Relaxed surfaces of SiSc4Te4 (I4/m)

Miller indices refer to the conventional cell with roughly a = 9.0 Å, c = 5.8 Å. A slab's termination, or an adsorbate's site, needn't be the most stable one. Unless it was free, the lattice is the bulk crystal's, which may come from another functional.

A (001) slab with H added as an adsorbate (1 H, 12 Sc, 3 Si and 12 Te atoms), relaxed in r2SCAN with the first 18 atoms held:
28
Lattice="9.1233 0 0 0 9.1233 0 0 0 20.8274" pbc="T T F"
Si 0 0 5.967
Te 5.456 1.771 6.146
Te 1.771 3.667 6.146
Te 7.352 5.456 6.146
Te 3.667 7.352 6.146
Sc 2.494 0.861 6.325
Sc 8.262 2.494 6.325
Sc 0.861 6.63 6.325
Sc 6.63 8.262 6.325
Te 2.708 0.876 9.164
Sc 5.389 2.046 9.164
Te 8.247 2.708 9.164
Sc 2.046 3.735 9.164
Si 4.562 4.562 9.164
Sc 7.077 5.389 9.164
Te 0.876 6.415 9.164
Sc 3.735 7.077 9.164
Te 6.415 8.247 9.164
H 4.12 3.68 10.373
Sc 2.471 0.808 11.999
Sc 8.229 2.428 11.998
Sc 0.845 6.57 11.994
Sc 6.617 8.2 12.001
Te 7.314 5.396 12.15
Te 5.437 1.696 12.213
Te 1.718 3.616 12.214
Te 3.657 7.289 12.153
Si 9.107 9.062 12.344

A (001) slab with H added as an adsorbate (1 H, 12 Sc, 3 Si and 12 Te atoms), relaxed in r2SCAN with the first 18 atoms held:
28
Lattice="9.1233 0 0 0 9.1233 0 0 0 20.8274" pbc="T T F"
Si 0 0 5.967
Te 5.456 1.771 6.146
Te 1.771 3.667 6.146
Te 7.352 5.456 6.146
Te 3.667 7.352 6.146
Sc 2.494 0.861 6.325
Sc 8.262 2.494 6.325
Sc 0.861 6.63 6.325
Sc 6.63 8.262 6.325
Te 2.708 0.876 9.164
Sc 5.389 2.046 9.164
Te 8.247 2.708 9.164
Sc 2.046 3.735 9.164
Si 4.562 4.562 9.164
Sc 7.077 5.389 9.164
Te 0.876 6.415 9.164
Sc 3.735 7.077 9.164
Te 6.415 8.247 9.164
Sc 2.624 0.877 11.943
Sc 6.506 8.204 11.942
Sc 8.275 2.481 11.997
Sc 0.883 6.482 11.973
Si 9.117 0.004 12.167
Te 5.466 1.757 12.225
Te 1.788 3.644 12.23
Te 7.347 5.436 12.214
Te 3.654 7.324 12.222
H 8.827 0.851 13.464

A (001) slab with H added as an adsorbate (1 H, 12 Sc, 3 Si and 12 Te atoms), relaxed in r2SCAN with the first 18 atoms held:
28
Lattice="9.1233 0 0 0 9.1233 0 0 0 20.8274" pbc="T T F"
Si 0 0 5.967
Te 5.456 1.771 6.146
Te 1.771 3.667 6.146
Te 7.352 5.456 6.146
Te 3.667 7.352 6.146
Sc 2.494 0.861 6.325
Sc 8.262 2.494 6.325
Sc 0.861 6.63 6.325
Sc 6.63 8.262 6.325
Te 2.708 0.876 9.164
Sc 5.389 2.046 9.164
Te 8.247 2.708 9.164
Sc 2.046 3.735 9.164
Si 4.562 4.562 9.164
Sc 7.077 5.389 9.164
Te 0.876 6.415 9.164
Sc 3.735 7.077 9.164
Te 6.415 8.247 9.164
H 4.562 4.562 10.691
Sc 2.488 0.872 11.998
Sc 8.251 2.488 11.998
Sc 0.872 6.635 11.998
Sc 6.635 8.251 11.998
Te 5.449 1.761 12.174
Te 1.761 3.674 12.174
Te 7.362 5.449 12.174
Te 3.674 7.362 12.174
Si 0 0 12.344

A (001) slab with N added as an adsorbate (1 N, 12 Sc, 3 Si and 12 Te atoms), relaxed in r2SCAN with the first 18 atoms held:
28
Lattice="9.1233 0 0 0 9.1233 0 0 0 20.8274" pbc="T T F"
Si 0 0 5.967
Te 5.456 1.771 6.146
Te 1.771 3.667 6.146
Te 7.352 5.456 6.146
Te 3.667 7.352 6.146
Sc 2.494 0.861 6.325
Sc 8.262 2.494 6.325
Sc 0.861 6.63 6.325
Sc 6.63 8.262 6.325
Te 2.708 0.876 9.164
Sc 5.389 2.046 9.164
Te 8.247 2.708 9.164
Sc 2.046 3.735 9.164
Si 4.562 4.562 9.164
Sc 7.077 5.389 9.164
Te 0.876 6.415 9.164
Sc 3.735 7.077 9.164
Te 6.415 8.247 9.164
Sc 2.773 0.854 11.951
Sc 0.964 6.311 11.97
Sc 6.561 8.369 12.047
Te 5.321 2.004 12.091
Sc 8.236 2.393 12.053
Te 1.75 3.551 12.238
Te 7.356 5.493 12.182
Te 3.718 7.275 12.208
Si 0.354 8.897 12.398
N 7.956 0.513 12.657

A (001) slab (12 Sc, 3 Si and 12 Te atoms), relaxed in r2SCAN with the first 18 atoms held:
27
Lattice="9.1233 0 0 0 9.1233 0 0 0 20.8274" pbc="T T F"
Si 0 0 5.967
Te 5.456 1.771 6.146
Te 1.771 3.667 6.146
Te 7.352 5.456 6.146
Te 3.667 7.352 6.146
Sc 2.494 0.861 6.325
Sc 8.262 2.494 6.325
Sc 0.861 6.63 6.325
Sc 6.63 8.262 6.325
Te 2.708 0.876 9.164
Sc 5.389 2.046 9.164
Te 8.247 2.708 9.164
Sc 2.046 3.735 9.164
Si 4.562 4.562 9.164
Sc 7.077 5.389 9.164
Te 0.876 6.415 9.164
Sc 3.735 7.077 9.164
Te 6.415 8.247 9.164
Sc 2.503 0.858 12.001
Sc 8.27 2.491 12.002
Sc 0.864 6.626 11.999
Sc 6.637 8.266 11.998
Te 5.462 1.778 12.179
Te 1.777 3.671 12.181
Te 7.354 5.458 12.175
Te 3.679 7.352 12.175
Si 0.009 0 12.359
